Relaxed structures: P31c Si3N4(10-10) on R-3m RbLaS2(0001)

3 cells of Si3N4(10-10) on 8 of RbLaS2(0001), with [1-210] along [1-100]; the film is strained by +2.0% and −3.9% in the plane and +0.7% along its normal. The learned potential PET-MAD placed the film on the substrate, for up to three pairs of terminations. DFT then relaxed up to 6 Å on each side of the interface, with the rest of the substrate held and the rest of the film rigid, and the same atoms of each slab alone.

The interface (24 La, 144 N, 24 Rb, 48 S and 108 Si atoms), relaxed in r2SCAN+rVV10:
348
Lattice="-6.4429 -3.7198 0 8.5906 -14.8793 0 0 0 60.48" pbc="T T F"
Rb 4.258 -14.9 7.602
Rb 2.11 -11.18 7.602
Rb -0.037 -7.46 7.602
Rb -2.185 -3.741 7.602
S 2.168 -16.106 9.616
S 6.405 -16.138 9.554
S 0.02 -12.386 9.616
S 4.257 -12.418 9.554
S -2.128 -8.666 9.616
S 2.11 -8.699 9.554
S -0.038 -4.979 9.554
S -4.275 -4.946 9.616
La 4.271 -17.369 11.145
La 2.123 -13.649 11.145
La 6.454 -13.632 11.06
La -0.025 -9.93 11.145
La 4.307 -9.912 11.06
La -2.172 -6.21 11.145
La 2.159 -6.192 11.06
La 0.011 -2.472 11.06
S 4.317 -14.864 12.635
S 8.562 -14.894 12.628
S 6.415 -11.174 12.628
S 2.17 -11.144 12.635
S 4.267 -7.454 12.628
S 0.022 -7.424 12.635
S -2.126 -3.704 12.635
S 2.119 -3.734 12.628
Rb 2.148 -16.119 14.869
Rb 0 -12.399 14.869
Rb 4.295 -12.399 14.869
Rb -2.148 -8.68 14.869
Rb 2.148 -8.68 14.869
Rb -4.295 -4.96 14.869
Rb 0 -4.96 14.869
Rb -2.148 -1.24 14.869
S 2.148 -13.639 17.146
S 6.443 -13.639 17.146
S 0 -9.919 17.146
S 4.295 -9.919 17.146
S -2.148 -6.2 17.146
S 2.148 -6.2 17.146
S -4.295 -2.48 17.146
S 0 -2.48 17.146
La 4.295 -14.879 18.672
La 2.148 -11.159 18.672
La 6.443 -11.159 18.672
La 0 -7.44 18.672
La 4.295 -7.44 18.672
La -2.148 -3.72 18.672
La 2.148 -3.72 18.672
La 0 0 18.672
S 2.148 -16.119 20.199
S 0 -12.399 20.199
S 4.295 -12.399 20.199
S -2.148 -8.68 20.199
S 2.148 -8.68 20.199
S -4.295 -4.96 20.199
S 0 -4.96 20.199
S -2.148 -1.24 20.199
Rb 2.148 -13.639 22.476
Rb 6.443 -13.639 22.476
Rb 0 -9.919 22.476
Rb 4.295 -9.919 22.476
Rb -2.148 -6.2 22.476
Rb 2.148 -6.2 22.476
Rb -4.295 -2.48 22.476
Rb 0 -2.48 22.476
S 2.164 -18.572 24.736
S 4.256 -14.886 24.72
S -2.122 -11.155 24.733
S 2.116 -11.181 24.716
S -0.029 -7.464 24.7
S -4.272 -7.431 24.722
S -2.179 -3.733 24.703
S 0.016 -14.86 24.75
La 6.443 -16.108 26.213
La 4.294 -12.389 26.24
La 2.154 -8.679 26.209
La 0.007 -4.961 26.196
La 2.116 -16.119 26.331
La -0.023 -12.411 26.335
La -2.171 -8.704 26.302
La -4.323 -4.973 26.295
S 6.397 -13.666 27.727
S 4.242 -9.934 27.738
S 2.099 -6.226 27.713
S -0.04 -2.507 27.694
S 4.318 -17.341 27.766
S 2.172 -13.588 27.816
S 0.036 -9.896 27.785
S -2.111 -6.208 27.753
Rb -2.138 -3.771 29.727
Rb 4.288 -14.872 29.828
Rb 0.037 -7.448 29.796
Rb 2.165 -11.02 29.891
N 1.772 -14.437 32.386
N -1.097 -9.473 32.381
N -4.002 -4.48 32.407
N 4.472 -13.632 32.525
N 1.608 -8.699 32.506
N -1.279 -3.752 32.55
N 4.516 -8.63 32.945
N 7.381 -13.587 32.96
N 1.64 -3.655 32.951
Si 2.97 -13.562 33.132
Si 0.114 -8.625 33.136
Si -2.778 -3.639 33.154
Si 1.538 -15.777 33.266
Si -1.346 -10.813 33.257
Si -4.219 -5.839 33.264
Si 5.676 -13.324 33.616
Si 2.812 -8.371 33.599
Si -0.06 -3.414 33.613
Si 7.725 -14.996 34.191
Si 4.867 -10.041 34.181
Si 2 -5.079 34.18
N 5.069 -11.813 34.525
N 2.197 -6.855 34.507
N -0.667 -1.89 34.514
N 2.562 -12.874 34.667
N -0.297 -7.925 34.665
N -3.176 -2.941 34.682
N 6.134 -14.568 34.768
N 3.277 -9.606 34.762
N 0.414 -4.649 34.767
N -1.242 -10.49 34.947
N 1.629 -15.446 34.952
N -4.1 -5.524 34.953
N -0.266 -13.118 35.145
N -3.129 -8.157 35.141
N 2.592 -18.079 35.154
Si 1.303 -13.797 35.448
Si -1.561 -8.841 35.445
Si -4.429 -3.877 35.455
Si 3.854 -12.32 35.745
Si 0.992 -7.362 35.741
Si -1.874 -2.397 35.746
Si -0.865 -11.754 36.047
Si -3.726 -6.794 36.048
Si 2 -16.711 36.052
Si 5.906 -14.453 36.433
Si 3.044 -9.494 36.427
Si 0.181 -4.537 36.43
N 4.358 -13.741 36.68
N 1.496 -8.782 36.679
N -1.367 -3.82 36.677
N 6.246 -16.084 36.969
N 3.38 -11.126 36.966
N 0.517 -6.169 36.966
N 1.683 -13.786 37.137
N 7.125 -13.398 37.056
N -1.18 -8.826 37.135
N 4.263 -8.443 37.055
N -4.044 -3.868 37.142
N 1.4 -3.483 37.055
N 3.175 -16.255 37.21
N 0.31 -11.295 37.207
N -2.552 -6.335 37.207
Si 3.168 -14.572 37.606
Si 0.305 -9.613 37.605
Si -2.557 -4.652 37.606
Si 3.799 -17.575 38.154
Si 0.935 -12.614 38.152
Si -1.928 -7.655 38.151
Si 6.269 -16.168 38.72
Si 7.481 -13.527 38.734
Si 3.406 -11.208 38.72
Si 4.618 -8.567 38.734
Si 0.542 -6.249 38.72
Si 1.754 -3.607 38.734
N 2.457 -18.229 39
N -0.407 -13.269 39
N -3.27 -8.31 39
N 4.89 -16.978 39.308
N 3.457 -14.496 39.301
N 6.204 -14.53 39.284
N 2.026 -12.018 39.308
N 4.774 -12.05 39.323
N 3.34 -9.57 39.284
N 0.594 -9.537 39.301
N -0.837 -7.059 39.308
N 1.91 -7.09 39.323
N -2.27 -4.577 39.301
N 0.477 -4.611 39.284
N -0.953 -2.13 39.323
N 1.025 -15.751 39.612
N -1.839 -10.791 39.612
N -4.702 -5.831 39.612
Si 4.837 -13.687 39.888
Si 6.05 -11.046 39.878
Si 1.974 -8.727 39.888
Si 3.187 -6.087 39.878
Si -0.89 -3.768 39.888
Si 0.323 -1.127 39.878
Si 2.378 -15.122 40.463
Si -0.486 -10.162 40.463
Si -3.349 -5.202 40.463
Si 4.62 -17.12 40.997
Si 1.756 -12.16 40.997
Si -1.108 -7.201 40.997
N 1.748 -13.822 41.435
N -1.115 -8.863 41.435
N -3.979 -3.903 41.435
N 3.144 -16.307 41.452
N 0.28 -11.347 41.452
N -2.583 -6.388 41.452
N 4.84 -13.58 41.629
N 5.7 -10.884 41.564
N 1.976 -8.62 41.629
N 2.837 -5.924 41.564
N -0.887 -3.661 41.629
N -0.027 -0.964 41.564
N 5.809 -16.307 41.943
N 2.945 -11.348 41.943
N 0.081 -6.388 41.943
Si 4.537 -11.958 42.221
Si 1.673 -6.998 42.221
Si -1.19 -2.038 42.221
Si 0.565 -14.249 42.627
Si -2.299 -9.289 42.627
Si -5.162 -4.329 42.627
Si 5.217 -14.871 42.738
Si 2.354 -9.911 42.738
Si -0.51 -4.951 42.738
Si 2.747 -16.297 43.143
Si -0.117 -11.337 43.143
Si -2.98 -6.377 43.143
N 1.154 -15.686 43.421
N -1.709 -10.726 43.421
N -4.573 -5.766 43.421
N 3.048 -17.919 43.736
N 0.184 -12.96 43.736
N -2.679 -8 43.736
N 3.911 -15.226 43.802
N 1.047 -10.266 43.802
N -1.816 -5.306 43.802
N 6.404 -14.444 43.927
N 4.933 -11.969 43.913
N 3.54 -9.484 43.927
N 2.069 -7.009 43.913
N 0.677 -4.524 43.927
N -0.794 -2.05 43.913
Si 6.409 -12.781 44.367
Si 3.546 -7.822 44.367
Si 0.682 -2.862 44.367
Si 7.031 -15.743 44.902
Si 4.167 -10.783 44.902
Si 1.304 -5.823 44.902
Si 3.048 -18.028 45.476
Si 4.26 -15.386 45.489
Si 0.184 -13.068 45.476
Si 1.396 -10.427 45.489
Si -2.679 -8.109 45.476
Si -1.467 -5.467 45.489
N 5.678 -16.369 45.755
N 2.815 -11.41 45.755
N -0.049 -6.45 45.755
N 2.982 -16.39 46.039
N 0.119 -11.43 46.039
N -2.745 -6.471 46.039
N 8.111 -15.118 46.063
N 1.553 -13.909 46.078
N 6.679 -12.637 46.057
N 5.248 -10.159 46.063
N -1.311 -8.95 46.078
N 3.815 -7.677 46.057
N 2.384 -5.199 46.063
N -4.175 -3.99 46.078
N 0.952 -2.717 46.057
N 4.246 -13.891 46.367
N 1.382 -8.931 46.367
N -1.481 -3.971 46.367
Si 1.616 -15.547 46.644
Si 2.829 -12.906 46.633
Si -1.248 -10.587 46.644
Si -0.035 -7.947 46.633
Si -4.111 -5.627 46.644
Si -2.898 -2.987 46.633
Si 5.599 -13.262 47.218
Si 2.736 -8.302 47.218
Si -0.128 -3.342 47.218
Si 7.831 -15.204 47.76
Si 4.967 -10.244 47.76
Si 2.104 -5.284 47.76
N 4.973 -11.93 48.147
N 2.109 -6.971 48.147
N -0.754 -2.011 48.147
N 6.342 -14.428 48.228
N 3.478 -9.468 48.228
N 0.615 -4.508 48.228
N 2.462 -12.771 48.303
N -0.402 -7.812 48.303
N -3.265 -2.852 48.303
N 1.597 -15.47 48.396
N -1.267 -10.51 48.396
N -4.13 -5.55 48.396
N 2.564 -18.08 48.693
N -0.299 -13.12 48.693
N -3.163 -8.16 48.693
Si 1.248 -13.838 48.923
Si -1.616 -8.878 48.923
Si -4.479 -3.918 48.923
Si 3.795 -12.388 49.295
Si 0.932 -7.428 49.295
Si -1.931 -2.468 49.295
Si 2.05 -16.663 49.642
Si -0.813 -11.704 49.642
Si -3.677 -6.744 49.642
Si 5.955 -14.434 49.919
Si 3.092 -9.474 49.919
Si 0.228 -4.514 49.919
N 4.371 -13.765 50.183
N 1.508 -8.806 50.183
N -1.356 -3.846 50.183
N 6.29 -16.089 50.392
N 3.426 -11.13 50.392
N 0.562 -6.17 50.392
N 1.473 -13.966 50.583
N -1.391 -9.006 50.583
N -4.254 -4.046 50.583
N 7.191 -13.491 50.694
N 4.328 -8.531 50.694
N 1.464 -3.571 50.694
N 3.267 -16.157 50.883
N 0.403 -11.197 50.883
N -2.46 -6.238 50.883
Si 3.061 -14.387 51.137
Si 0.197 -9.427 51.137
Si -2.666 -4.467 51.137
Si 0.984 -12.765 51.767
Si -1.88 -7.806 51.767
Si -4.744 -2.846 51.767
Si 3.315 -11.452 52.072
Si 0.452 -6.493 52.072
Si -2.412 -1.533 52.072
Si 7.557 -14.185 52.256
Si 4.694 -9.225 52.256
Si 1.83 -4.266 52.256
N 2.715 -12.986 52.391
N -0.148 -8.026 52.391
N -3.012 -3.066 52.391
N 2.625 -18.098 52.797
N -0.239 -13.138 52.797
N -3.102 -8.178 52.797
N 6.274 -15.032 52.911
N 3.41 -10.072 52.911
N 0.547 -5.112 52.911

The strained slab of P31c Si3N4(10-10) alone (144 N and 108 Si atoms), relaxed in r2SCAN+rVV10:
252
Lattice="-6.4429 -3.7198 0 8.5906 -14.8793 0 0 0 33.6" pbc="T T F"
N 1.644 -14.42 6.554
N -1.215 -9.461 6.554
N -4.076 -4.498 6.554
N 4.416 -13.716 6.66
N 1.554 -8.741 6.654
N -1.31 -3.77 6.652
N 7.356 -13.596 7.094
N 4.493 -8.636 7.094
N 1.63 -3.673 7.095
Si 2.909 -13.571 7.222
Si 0.047 -8.607 7.221
Si -2.816 -3.641 7.219
Si 1.52 -15.788 7.406
Si -1.341 -10.828 7.406
Si -4.203 -5.865 7.406
Si 5.625 -13.368 7.716
Si 2.762 -8.405 7.715
Si -0.101 -3.442 7.715
Si 7.701 -14.985 8.33
Si 4.836 -10.026 8.328
Si 1.972 -5.065 8.328
N 5.042 -11.799 8.591
N 2.18 -6.837 8.594
N -0.681 -1.877 8.597
N 2.534 -12.864 8.773
N -0.328 -7.906 8.774
N -3.192 -2.94 8.773
N 6.11 -14.575 8.896
N 3.245 -9.614 8.894
N 0.381 -4.654 8.893
N 1.615 -15.451 9.085
N -1.249 -10.492 9.085
N -4.11 -5.529 9.085
N 2.579 -18.078 9.274
N -0.286 -13.12 9.274
N -3.149 -8.159 9.273
Si 1.291 -13.795 9.562
Si -1.572 -8.835 9.562
Si -4.434 -3.873 9.561
Si 3.83 -12.31 9.838
Si 0.967 -7.35 9.838
Si -1.895 -2.389 9.838
Si 1.992 -16.71 10.181
Si -0.872 -11.751 10.181
Si -3.735 -6.791 10.18
Si 5.89 -14.448 10.558
Si 3.026 -9.488 10.557
Si 0.162 -4.528 10.556
N 4.344 -13.726 10.787
N 1.48 -8.766 10.788
N -1.384 -3.806 10.787
N 6.237 -16.082 11.083
N 3.373 -11.122 11.082
N 0.51 -6.162 11.082
N 7.113 -13.396 11.178
N 4.25 -8.436 11.177
N 1.386 -3.476 11.177
N 3.168 -16.248 11.332
N 1.674 -13.779 11.253
N 0.304 -11.288 11.332
N -1.19 -8.819 11.253
N -2.56 -6.328 11.332
N -4.052 -3.858 11.252
Si 3.159 -14.561 11.722
Si 0.296 -9.601 11.722
Si -2.567 -4.641 11.722
Si 3.795 -17.569 12.272
Si 0.931 -12.609 12.272
Si -1.932 -7.649 12.272
Si 6.265 -16.164 12.838
Si 3.402 -11.204 12.838
Si 0.538 -6.245 12.838
Si 7.478 -13.523 12.851
Si 4.614 -8.563 12.851
Si 1.751 -3.603 12.851
N 2.453 -18.225 13.117
N -0.411 -13.265 13.117
N -3.274 -8.306 13.117
N 4.886 -16.974 13.425
N 3.453 -14.492 13.419
N 6.2 -14.526 13.401
N 2.023 -12.014 13.425
N 4.77 -12.046 13.441
N 3.336 -9.566 13.401
N 0.59 -9.533 13.419
N -0.841 -7.055 13.425
N 1.907 -7.086 13.441
N -2.274 -4.573 13.419
N 0.473 -4.607 13.401
N -0.957 -2.126 13.441
N 1.021 -15.747 13.729
N -1.843 -10.787 13.729
N -4.706 -5.827 13.729
Si 4.833 -13.683 14.006
Si 6.046 -11.043 13.995
Si 1.97 -8.723 14.006
Si 3.183 -6.083 13.995
Si -0.893 -3.764 14.006
Si 0.319 -1.123 13.995
Si 2.374 -15.118 14.58
Si -0.49 -10.158 14.58
Si -3.353 -5.198 14.58
Si 4.616 -17.116 15.114
Si 1.752 -12.156 15.114
Si -1.111 -7.197 15.114
N 3.14 -16.303 15.569
N 1.744 -13.818 15.553
N 0.277 -11.343 15.569
N -1.119 -8.859 15.553
N -2.587 -6.384 15.569
N -3.983 -3.899 15.553
N 4.836 -13.576 15.746
N 5.696 -10.88 15.681
N 1.972 -8.616 15.746
N 2.833 -5.92 15.681
N -0.891 -3.657 15.746
N -0.031 -0.96 15.681
N 5.805 -16.303 16.061
N 2.941 -11.343 16.061
N 0.078 -6.384 16.061
Si 4.533 -11.954 16.338
Si 1.67 -6.994 16.338
Si -1.194 -2.034 16.338
Si 0.561 -14.245 16.744
Si -2.303 -9.285 16.744
Si -5.166 -4.325 16.744
Si 5.213 -14.867 16.855
Si 2.35 -9.907 16.855
Si -0.514 -4.947 16.855
Si 2.743 -16.293 17.26
Si -0.12 -11.333 17.26
Si -2.984 -6.373 17.26
N 1.15 -15.682 17.538
N -1.713 -10.722 17.538
N -4.577 -5.762 17.538
N 3.044 -17.915 17.853
N 3.907 -15.222 17.919
N 0.181 -12.956 17.853
N 1.043 -10.262 17.919
N -2.683 -7.996 17.853
N -1.82 -5.302 17.919
N 6.4 -14.44 18.044
N 4.929 -11.965 18.03
N 3.537 -9.48 18.044
N 2.065 -7.005 18.03
N 0.673 -4.52 18.044
N -0.798 -2.046 18.03
Si 6.405 -12.777 18.484
Si 3.542 -7.818 18.484
Si 0.678 -2.858 18.484
Si 7.027 -15.739 19.019
Si 4.163 -10.779 19.019
Si 1.3 -5.819 19.019
Si 3.044 -18.024 19.593
Si 4.256 -15.382 19.606
Si 0.18 -13.064 19.593
Si 1.393 -10.423 19.606
Si -2.683 -8.105 19.593
Si -1.471 -5.463 19.606
N 5.674 -16.365 19.872
N 2.811 -11.406 19.872
N -0.053 -6.446 19.872
N 2.978 -16.386 20.157
N 8.108 -15.114 20.18
N 1.549 -13.905 20.196
N 6.675 -12.633 20.174
N 0.115 -11.426 20.157
N 5.244 -10.155 20.18
N -1.315 -8.946 20.196
N 3.811 -7.673 20.174
N -2.749 -6.467 20.157
N 2.381 -5.195 20.18
N -4.178 -3.986 20.196
N 0.948 -2.713 20.174
N 4.242 -13.887 20.485
N 1.379 -8.927 20.485
N -1.485 -3.967 20.485
Si 1.612 -15.543 20.761
Si 2.825 -12.902 20.75
Si -1.251 -10.583 20.761
Si -0.039 -7.943 20.75
Si -4.115 -5.623 20.761
Si -2.902 -2.983 20.75
Si 5.595 -13.258 21.335
Si 2.732 -8.298 21.335
Si -0.132 -3.338 21.335
Si 7.827 -15.2 21.877
Si 4.963 -10.24 21.877
Si 2.1 -5.28 21.877
N 6.338 -14.424 22.345
N 4.969 -11.926 22.265
N 3.474 -9.464 22.345
N 2.105 -6.967 22.265
N 0.611 -4.504 22.345
N -0.758 -2.007 22.265
N 2.458 -12.767 22.42
N -0.405 -7.808 22.42
N -3.269 -2.848 22.42
N 1.593 -15.466 22.513
N -1.271 -10.506 22.513
N -4.134 -5.546 22.513
N 2.56 -18.076 22.81
N -0.303 -13.116 22.81
N -3.167 -8.156 22.81
Si 1.244 -13.834 23.04
Si -1.619 -8.874 23.04
Si -4.483 -3.914 23.04
Si 3.792 -12.384 23.412
Si 0.928 -7.424 23.412
Si -1.935 -2.464 23.412
Si 2.046 -16.659 23.759
Si -0.817 -11.7 23.759
Si -3.681 -6.74 23.759
Si 5.952 -14.43 24.036
Si 3.088 -9.47 24.036
Si 0.225 -4.51 24.036
N 4.367 -13.761 24.3
N 1.504 -8.802 24.3
N -1.36 -3.842 24.3
N 6.286 -16.085 24.509
N 3.422 -11.126 24.509
N 0.559 -6.166 24.509
N 1.469 -13.962 24.7
N -1.395 -9.002 24.7
N -4.258 -4.042 24.7
N 7.187 -13.486 24.812
N 4.324 -8.527 24.812
N 1.46 -3.567 24.812
N 3.263 -16.153 25
N 0.399 -11.193 25
N -2.464 -6.234 25
Si 3.057 -14.383 25.255
Si 0.193 -9.423 25.255
Si -2.67 -4.463 25.255
Si 0.98 -12.761 25.884
Si -1.884 -7.802 25.884
Si -4.747 -2.842 25.884
Si 3.311 -11.448 26.19
Si 0.448 -6.489 26.19
Si -2.415 -1.529 26.19
Si 7.553 -14.181 26.374
Si 4.69 -9.221 26.374
Si 1.826 -4.261 26.374
N 2.711 -12.982 26.508
N -0.152 -8.022 26.508
N -3.016 -3.062 26.508
N 2.621 -18.094 26.914
N -0.243 -13.134 26.914
N -3.106 -8.174 26.914
N 6.27 -15.028 27.029
N 3.406 -10.068 27.029
N 0.543 -5.108 27.029
